Relaxed structures from a DFT study of interstitial Cu at the 90° Shockley partial in Ge (Fd-3m)

They can include metastable forms and reference structures, such as a clean host or a free molecule. Learned potentials proposed many of the starting structures, and made any amorphous part.

The defect in the dipole's cell (CuGe576, net moment 1 μB), relaxed in r2SCAN:
577
Lattice="19.6782 -19.7375 0.0104 21.9969 19.7375 -0.0297 0 0 16.0607" pbc="T T T"
Ge 20.512 -16.857 0.023
Ge 22.792 -16.019 0.019
Ge 15.739 -13.564 0.015
Ge 22.7 -13.562 0.013
Ge 18.058 -12.738 0.016
Ge 24.978 -12.696 0.009
Ge 11.009 -10.293 0.02
Ge 18.024 -10.271 0.012
Ge 24.95 -10.254 0.004
Ge 20.346 -9.453 0.009
Ge 20.375 -6.99 0.009
Ge 27.27 -6.997 -0.007
Ge 15.734 -6.161 0.004
Ge 22.699 -6.167 0.004
Ge 29.578 -6.196 0.014
Ge 8.614 -6.145 0.011
Ge 29.611 -3.75 0.02
Ge 8.531 -3.669 0
Ge 15.836 -3.691 0.004
Ge 22.803 -3.706 0.005
Ge 3.835 -2.881 0.025
Ge 18.209 -2.881 0.003
Ge 25.134 -2.881 -0.005
Ge 18.525 -0.429 0.009
Ge 1.153 0.416 0.047
Ge 20.859 0.415 -0.01
Ge 35.527 2.828 0.008
Ge 7.675 2.914 -0.002
Ge 21.155 2.867 0.001
Ge 14.361 3.016 0.017
Ge 30.616 3.583 0.031
Ge 23.502 3.699 -0.001
Ge 37.833 3.708 0
Ge 16.664 3.761 0.003
Ge 30.65 6.087 0.009
Ge 16.724 6.197 0.004
Ge 23.612 6.16 -0.002
Ge 32.997 6.94 -0.008
Ge 19.029 7.004 -0.003
Ge 25.953 6.972 0
Ge 25.985 9.441 -0.003
Ge 12.162 9.453 -0.016
Ge 19.05 9.452 -0.001
Ge 14.463 10.248 0.019
Ge 21.355 10.275 -0.006
Ge 28.318 10.258 0.008
Ge 14.438 12.68 0.05
Ge 21.32 12.732 -0.007
Ge 28.292 12.736 -0.004
Ge 16.723 13.505 -0.02
Ge 23.624 13.56 -0.01
Ge 23.529 16.02 -0.01
Ge 18.903 16.831 -0.014
Ge 31.925 -2.996 0.139
Ge 3.512 -0.417 0.095
Ge 7.952 0.446 0.076
Ge 13.928 0.639 0.277
Ge 32.486 -0.658 0.68
Ge 11.608 0.646 1.307
Ge 34.793 -0.634 1.724
Ge 11.046 2.999 1.843
Ge 12.2 -6.083 1.945
Ge 12.237 -3.578 1.877
Ge 8.719 7.064 1.938
Ge 17.051 -16.854 2.026
Ge 19.345 -16.015 2.029
Ge 19.238 -13.558 2.021
Ge 26.128 -13.53 2.001
Ge 14.506 -12.796 2.021
Ge 21.541 -12.734 2.017
Ge 14.503 -10.299 2.012
Ge 21.505 -10.277 2.013
Ge 28.379 -10.253 1.981
Ge 16.842 -9.466 2.021
Ge 30.693 -9.499 1.999
Ge 9.84 -9.434 2.027
Ge 23.808 -9.442 2.013
Ge 30.685 -7.081 2.004
Ge 16.876 -6.986 2.024
Ge 23.835 -6.991 2.011
Ge 9.846 -6.926 2.015
Ge 19.221 -6.173 2.019
Ge 26.144 -6.173 2.001
Ge 5.038 -3.692 2.038
Ge 19.327 -3.706 2.022
Ge 26.234 -3.719 2.003
Ge 35.226 -3.023 2.002
Ge 21.674 -2.878 2.01
Ge 28.546 -2.915 2.035
Ge 7.359 -2.828 2.046
Ge 14.682 -2.818 1.989
Ge 28.788 -0.451 1.957
Ge 21.956 -0.423 1.999
Ge 17.496 0.421 2.04
Ge 24.321 0.406 1.95
Ge 39.376 0.42 1.994
Ge 4.269 2.883 2.02
Ge 17.722 2.878 2.015
Ge 24.655 2.858 1.996
Ge 34.171 3.531 2.001
Ge 27.048 3.648 1.993
Ge 20.044 3.702 2.011
Ge 6.513 3.765 1.984
Ge 13.275 3.894 1.998
Ge 27.128 6.129 1.999
Ge 34.16 6.054 1.994
Ge 20.149 6.16 2.006
Ge 13.302 6.299 2.01
Ge 29.491 6.922 2.033
Ge 15.613 7.029 2.012
Ge 22.469 6.99 2.006
Ge 29.509 9.426 2.013
Ge 15.616 9.456 2.021
Ge 22.503 9.452 2.005
Ge 17.906 10.278 2.006
Ge 24.824 10.277 2.003
Ge 17.868 12.723 2.003
Ge 24.798 12.743 2.002
Ge 20.156 13.552 2
Ge 27.119 13.577 2.004
Ge 20.057 16.002 1.993
Ge 22.335 16.844 1.994
Ge 22.025 19.307 2.007
Ge 32.974 -6.291 2.093
Ge 32.962 -3.869 2.146
Ge 15.182 -0.387 2.087
Ge 4.681 0.433 2.099
Ge 31.708 2.759 2.101
Ge 7.092 -0.357 2.204
Ge 31.083 0.352 2.376
Ge 11.745 -0.358 3.611
Ge 35.776 0.355 3.823
Ge 11.133 -2.766 3.912
Ge 38.186 -0.44 3.941
Ge 27.665 0.376 3.947
Ge 9.891 3.851 3.864
Ge 9.876 6.273 3.921
Ge 20.515 -16.854 4.036
Ge 22.793 -16.013 4.035
Ge 15.73 -13.584 4.023
Ge 22.693 -13.562 4.026
Ge 18.051 -12.751 4.026
Ge 24.98 -12.732 4.018
Ge 11.008 -10.302 4.028
Ge 18.023 -10.285 4.023
Ge 24.94 -10.289 4.015
Ge 20.345 -9.463 4.021
Ge 27.233 -9.471 3.997
Ge 13.337 -9.43 4.011
Ge 20.377 -7.001 4.019
Ge 27.234 -7.044 4.007
Ge 13.353 -6.925 3.988
Ge 29.543 -6.314 4.007
Ge 22.697 -6.17 4.016
Ge 8.685 -6.056 4.033
Ge 15.715 -6.132 4.029
Ge 29.569 -3.909 4.016
Ge 36.335 -3.772 4.04
Ge 15.791 -3.651 4.037
Ge 22.8 -3.713 4.012
Ge 8.674 -3.535 4.026
Ge 3.803 -2.89 4.034
Ge 18.185 -2.866 4.032
Ge 25.121 -2.887 4.006
Ge 3.477 -0.426 4.043
Ge 25.349 -0.43 3.987
Ge 1.146 0.421 4.021
Ge 20.87 0.414 4.042
Ge 28.162 2.809 4.034
Ge 35.491 2.825 3.98
Ge 14.297 2.905 3.983
Ge 21.166 2.868 4.016
Ge 7.626 3.013 4.018
Ge 16.61 3.708 4.018
Ge 23.515 3.696 4.006
Ge 37.813 3.685 3.993
Ge 16.702 6.161 4.019
Ge 23.624 6.163 4.008
Ge 32.999 6.926 4.011
Ge 19.011 6.981 4.012
Ge 25.968 6.979 4.004
Ge 12.163 7.067 4.014
Ge 19.039 9.433 4.009
Ge 12.156 9.485 4.018
Ge 26.004 9.458 4.005
Ge 14.47 10.237 4.036
Ge 21.342 10.267 4.012
Ge 28.343 10.293 4.012
Ge 21.308 12.725 4.009
Ge 28.341 12.79 4.006
Ge 16.72 13.522 4.021
Ge 23.61 13.551 4.007
Ge 23.506 16.008 4.002
Ge 18.904 16.844 3.999
Ge 18.499 -0.413 4.092
Ge 14.039 0.444 4.065
Ge 30.604 3.578 4.133
Ge 30.645 6.082 4.073
Ge 14.453 12.657 4.066
Ge 31.8 -3.015 4.158
Ge 8.059 0.625 4.305
Ge 31.228 -0.661 4.654
Ge 10.366 0.639 5.347
Ge 28.931 -0.653 5.748
Ge 34.894 -0.445 5.945
Ge 10.927 2.98 5.873
Ge 17.018 -16.866 6.038
Ge 19.322 -16.031 6.041
Ge 19.225 -13.571 6.037
Ge 26.125 -13.515 6.04
Ge 14.556 -12.742 6.03
Ge 21.53 -12.746 6.035
Ge 14.53 -10.264 6.016
Ge 21.493 -10.289 6.032
Ge 28.386 -10.264 5.999
Ge 23.797 -9.463 6.022
Ge 30.686 -9.468 6.033
Ge 9.839 -9.444 6.037
Ge 16.863 -9.448 6.028
Ge 16.893 -6.979 6.024
Ge 23.816 -7.014 6.024
Ge 30.679 -7.048 6.038
Ge 9.846 -6.939 6.036
Ge 19.235 -6.169 6.026
Ge 26.121 -6.21 6.015
Ge 12.194 -6.093 6.012
Ge 26.179 -3.773 6.016
Ge 5.019 -3.713 6.03
Ge 19.345 -3.708 6.025
Ge 12.223 -3.59 5.987
Ge 28.481 -3.03 5.996
Ge 21.693 -2.877 6.024
Ge 35.164 -2.918 6.022
Ge 7.321 -2.825 6.022
Ge 21.991 -0.424 6.038
Ge 24.329 0.417 6.021
Ge 39.338 0.406 5.962
Ge 4.272 2.896 6.032
Ge 17.707 2.87 6.029
Ge 24.639 2.871 6.023
Ge 13.236 3.741 5.999
Ge 20.039 3.695 6.02
Ge 27.012 3.681 6.021
Ge 34.313 3.669 6.021
Ge 6.522 3.789 6.045
Ge 34.232 6.145 6.013
Ge 13.27 6.186 6.006
Ge 20.145 6.157 6.02
Ge 27.113 6.152 6.021
Ge 8.734 7.041 5.956
Ge 15.578 6.985 6.027
Ge 22.47 6.98 6.016
Ge 29.467 6.962 6.048
Ge 15.597 9.424 6.041
Ge 22.502 9.442 6.015
Ge 29.5 9.45 6.028
Ge 17.898 10.244 6.018
Ge 24.823 10.264 6.014
Ge 17.871 12.687 6.013
Ge 24.792 12.73 6.011
Ge 20.149 13.554 6.015
Ge 27.11 13.558 6.012
Ge 20.059 16.012 6.011
Ge 22.341 16.849 6.011
Ge 22.033 19.315 5.993
Ge 32.98 -6.278 6.074
Ge 32.952 -3.858 6.119
Ge 14.635 -2.817 6.07
Ge 6.808 -0.387 6.131
Ge 4.505 0.429 6.072
Ge 17.32 0.426 6.099
Ge 31.988 2.806 6.112
Ge 14.894 -0.349 6.206
Ge 32.598 0.392 6.333
Ge 10.232 -0.392 7.624
Ge 10.854 -2.804 7.919
Ge 27.978 0.333 7.863
Ge 36.012 0.4 7.943
Ge 9.892 3.838 7.913
Ge 22.787 -16.022 8.047
Ge 15.739 -13.563 8.046
Ge 22.696 -13.565 8.042
Ge 18.058 -12.737 8.047
Ge 24.974 -12.7 8.038
Ge 11.01 -10.294 8.047
Ge 18.025 -10.27 8.042
Ge 24.945 -10.259 8.034
Ge 13.348 -9.455 8.026
Ge 20.347 -9.452 8.04
Ge 27.246 -9.445 8.007
Ge 13.38 -6.966 8.003
Ge 20.378 -6.989 8.04
Ge 27.261 -7.008 8.022
Ge 15.735 -6.16 8.034
Ge 22.703 -6.166 8.034
Ge 29.566 -6.216 8.042
Ge 8.614 -6.145 8.041
Ge 29.588 -3.777 8.042
Ge 36.323 -3.798 8
Ge 8.531 -3.669 8.03
Ge 15.837 -3.691 8.035
Ge 22.81 -3.704 8.035
Ge 18.21 -2.881 8.033
Ge 25.143 -2.88 8.025
Ge 18.525 -0.429 8.041
Ge 25.538 -0.436 7.966
Ge 38.32 -0.438 8.008
Ge 20.86 0.415 8.022
Ge 28.216 2.806 7.985
Ge 35.522 2.839 8.038
Ge 7.675 2.914 8.027
Ge 21.155 2.867 8.032
Ge 14.36 3.017 8.048
Ge 23.503 3.698 8.03
Ge 37.831 3.708 8.031
Ge 16.663 3.762 8.034
Ge 30.655 6.089 8.037
Ge 16.723 6.198 8.036
Ge 23.612 6.16 8.029
Ge 9.867 6.26 7.966
Ge 33.002 6.939 8.018
Ge 12.166 7.033 8.008
Ge 19.028 7.004 8.028
Ge 25.954 6.971 8.031
Ge 25.985 9.441 8.028
Ge 12.16 9.454 8.014
Ge 19.049 9.452 8.029
Ge 14.46 10.249 8.048
Ge 21.354 10.277 8.022
Ge 28.318 10.257 8.039
Ge 21.319 12.733 8.019
Ge 28.293 12.736 8.027
Ge 16.72 13.504 8.01
Ge 23.622 13.561 8.02
Ge 23.527 16.021 8.018
Ge 18.894 16.832 8.017
Ge 20.505 -16.859 8.05
Ge 31.89 -3.02 8.147
Ge 3.833 -2.88 8.053
Ge 3.5 -0.417 8.116
Ge 1.134 0.413 8.067
Ge 7.953 0.446 8.105
Ge 30.625 3.586 8.053
Ge 14.433 12.681 8.076
Ge 13.924 0.639 8.307
Ge 32.43 -0.671 8.56
Ge 11.606 0.647 9.339
Ge 34.703 -0.658 9.716
Ge 12.236 -3.579 9.907
Ge 11.044 2.999 9.874
Ge 26.126 -13.531 10.03
Ge 21.54 -12.735 10.048
Ge 14.506 -10.296 10.043
Ge 21.505 -10.277 10.044
Ge 28.377 -10.255 10.012
Ge 30.69 -9.502 10.031
Ge 23.809 -9.443 10.043
Ge 30.679 -7.085 10.036
Ge 23.837 -6.991 10.042
Ge 9.846 -6.928 10.044
Ge 19.224 -6.172 10.049
Ge 26.147 -6.174 10.033
Ge 12.2 -6.084 9.975
Ge 26.242 -3.719 10.035
Ge 35.215 -3.025 10.026
Ge 21.68 -2.877 10.04
Ge 14.681 -2.818 10.019
Ge 28.853 -0.46 10.01
Ge 21.972 -0.423 10.022
Ge 24.348 0.402 9.969
Ge 39.377 0.415 10.026
Ge 4.266 2.883 10.048
Ge 17.721 2.878 10.046
Ge 24.663 2.856 10.024
Ge 34.182 3.547 10.036
Ge 27.058 3.642 10.016
Ge 20.043 3.703 10.041
Ge 6.511 3.764 10.013
Ge 13.274 3.895 10.028
Ge 27.132 6.124 10.025
Ge 34.166 6.064 10.024
Ge 20.148 6.16 10.036
Ge 13.301 6.3 10.04
Ge 15.611 7.031 10.043
Ge 22.468 6.991 10.034
Ge 8.718 7.062 9.968
Ge 29.511 9.423 10.043
Ge 22.502 9.453 10.033
Ge 17.905 10.278 10.036
Ge 24.824 10.277 10.032
Ge 17.867 12.722 10.032
Ge 24.798 12.744 10.031
Ge 20.156 13.547 10.027
Ge 27.118 13.578 10.034
Ge 20.059 15.995 10.017
Ge 22.335 16.843 10.023
Ge 22.024 19.305 10.036
Ge 17.047 -16.858 10.06
Ge 19.342 -16.018 10.059
Ge 19.238 -13.56 10.052
Ge 14.511 -12.792 10.053
Ge 16.845 -9.463 10.052
Ge 9.841 -9.437 10.056
Ge 16.878 -6.984 10.054
Ge 32.966 -6.29 10.12
Ge 5.037 -3.691 10.066
Ge 19.331 -3.704 10.052
Ge 28.559 -2.921 10.068
Ge 7.358 -2.828 10.076
Ge 15.179 -0.387 10.116
Ge 4.673 0.432 10.123
Ge 17.494 0.421 10.069
Ge 31.731 2.775 10.124
Ge 29.495 6.917 10.063
Ge 15.613 9.458 10.052
Ge 32.951 -3.868 10.161
Ge 7.088 -0.357 10.23
Ge 31.191 0.353 10.4
Ge 11.744 -0.359 11.641
Cu 33.382 -0.164 11.697
Ge 35.848 0.389 11.848
Ge 11.133 -2.767 11.942
Ge 9.889 3.852 11.894
Ge 24.981 -12.732 12.049
Ge 24.941 -10.288 12.046
Ge 27.234 -9.47 12.028
Ge 13.338 -9.429 12.041
Ge 27.235 -7.043 12.04
Ge 13.354 -6.924 12.018
Ge 29.546 -6.312 12.043
Ge 22.699 -6.169 12.047
Ge 22.805 -3.712 12.044
Ge 25.128 -2.889 12.038
Ge 38.253 -0.464 12.005
Ge 25.361 -0.432 12.015
Ge 1.153 0.42 12.049
Ge 27.68 0.381 11.967
Ge 35.488 2.848 12.025
Ge 14.296 2.905 12.012
Ge 21.168 2.868 12.044
Ge 7.624 3.014 12.047
Ge 16.609 3.708 12.048
Ge 23.517 3.696 12.031
Ge 37.818 3.689 12.029
Ge 16.701 6.162 12.049
Ge 23.625 6.163 12.035
Ge 9.875 6.274 11.952
Ge 33.002 6.927 12.043
Ge 19.011 6.981 12.042
Ge 25.97 6.977 12.03
Ge 12.163 7.069 12.045
Ge 19.039 9.432 12.039
Ge 26.005 9.457 12.034
Ge 21.342 10.266 12.041
Ge 28.343 10.292 12.042
Ge 21.309 12.723 12.038
Ge 28.34 12.789 12.036
Ge 16.721 13.525 12.048
Ge 23.611 13.549 12.036
Ge 23.507 16.007 12.032
Ge 18.923 16.825 12.031
Ge 20.516 -16.855 12.066
Ge 22.794 -16.013 12.066
Ge 15.734 -13.58 12.056
Ge 22.694 -13.562 12.056
Ge 18.055 -12.75 12.058
Ge 11.009 -10.302 12.06
Ge 18.026 -10.283 12.054
Ge 20.347 -9.461 12.052
Ge 20.38 -7 12.05
Ge 8.685 -6.057 12.062
Ge 15.716 -6.132 12.059
Ge 29.577 -3.906 12.053
Ge 36.341 -3.766 12.062
Ge 15.791 -3.65 12.066
Ge 8.672 -3.536 12.056
Ge 3.803 -2.89 12.064
Ge 18.186 -2.866 12.06
Ge 3.48 -0.426 12.072
Ge 18.502 -0.413 12.117
Ge 14.038 0.443 12.095
Ge 20.874 0.413 12.063
Ge 28.169 2.812 12.063
Ge 30.649 6.076 12.105
Ge 12.156 9.487 12.05
Ge 14.469 10.243 12.067
Ge 14.451 12.665 12.095
Ge 31.819 -3.023 12.198
Ge 30.614 3.568 12.163
Ge 8.053 0.625 12.334
Ge 31.2 -0.684 12.781
Ge 10.363 0.638 13.375
Ge 28.863 -0.631 13.828
Ge 10.925 2.979 13.903
Ge 14.529 -10.263 14.047
Ge 28.387 -10.262 14.031
Ge 26.121 -6.21 14.048
Ge 12.194 -6.092 14.042
Ge 12.223 -3.589 14.017
Ge 28.487 -3.024 14.034
Ge 35.18 -2.92 14.05
Ge 34.913 -0.447 13.972
Ge 24.32 0.42 14.041
Ge 39.393 0.414 14.002
Ge 13.235 3.74 14.029
Ge 20.04 3.695 14.049
Ge 27.009 3.684 14.048
Ge 13.27 6.185 14.036
Ge 20.146 6.157 14.049
Ge 8.735 7.043 13.987
Ge 22.47 6.98 14.045
Ge 22.502 9.442 14.045
Ge 17.898 10.246 14.047
Ge 24.824 10.262 14.044
Ge 17.871 12.689 14.041
Ge 24.792 12.729 14.041
Ge 20.154 13.546 14.047
Ge 27.11 13.558 14.042
Ge 20.068 16.001 14.047
Ge 22.347 16.848 14.043
Ge 22.068 19.316 14.036
Ge 17.026 -16.864 14.072
Ge 19.329 -16.03 14.074
Ge 19.229 -13.57 14.069
Ge 26.126 -13.514 14.071
Ge 14.556 -12.741 14.062
Ge 21.533 -12.745 14.066
Ge 21.494 -10.288 14.063
Ge 23.798 -9.462 14.053
Ge 30.688 -9.466 14.066
Ge 9.839 -9.444 14.069
Ge 16.863 -9.448 14.058
Ge 16.893 -6.979 14.055
Ge 23.816 -7.015 14.056
Ge 30.683 -7.045 14.073
Ge 9.845 -6.939 14.066
Ge 32.983 -6.275 14.112
Ge 19.235 -6.169 14.056
Ge 26.182 -3.774 14.051
Ge 5.019 -3.713 14.06
Ge 19.344 -3.708 14.055
Ge 21.692 -2.877 14.052
Ge 7.32 -2.825 14.052
Ge 14.635 -2.817 14.1
Ge 21.986 -0.424 14.062
Ge 4.505 0.429 14.105
Ge 17.323 0.426 14.127
Ge 4.273 2.896 14.063
Ge 17.708 2.87 14.058
Ge 24.637 2.872 14.05
Ge 34.311 3.676 14.064
Ge 6.523 3.789 14.076
Ge 34.23 6.149 14.05
Ge 27.112 6.154 14.05
Ge 15.577 6.986 14.057
Ge 29.467 6.959 14.078
Ge 15.597 9.426 14.071
Ge 29.5 9.449 14.058
Ge 32.967 -3.854 14.164
Ge 6.807 -0.387 14.162
Ge 14.897 -0.349 14.235
Ge 31.989 2.801 14.158
Ge 32.613 0.389 14.47
Ge 10.231 -0.392 15.654
Ge 10.854 -2.804 15.949
Ge 27.895 0.355 15.91
Ge 9.892 3.838 15.944
Ge 27.252 -9.437 16.038
Ge 13.38 -6.966 16.033
Ge 36.331 -3.796 16.037
Ge 25.487 -0.433 16.002
Ge 38.352 -0.438 16.024
Ge 36.048 0.392 15.963
Ge 28.2 2.817 16.021
Ge 9.868 6.26 15.996
Ge 12.167 7.033 16.039
Ge 13.347 -9.455 16.057
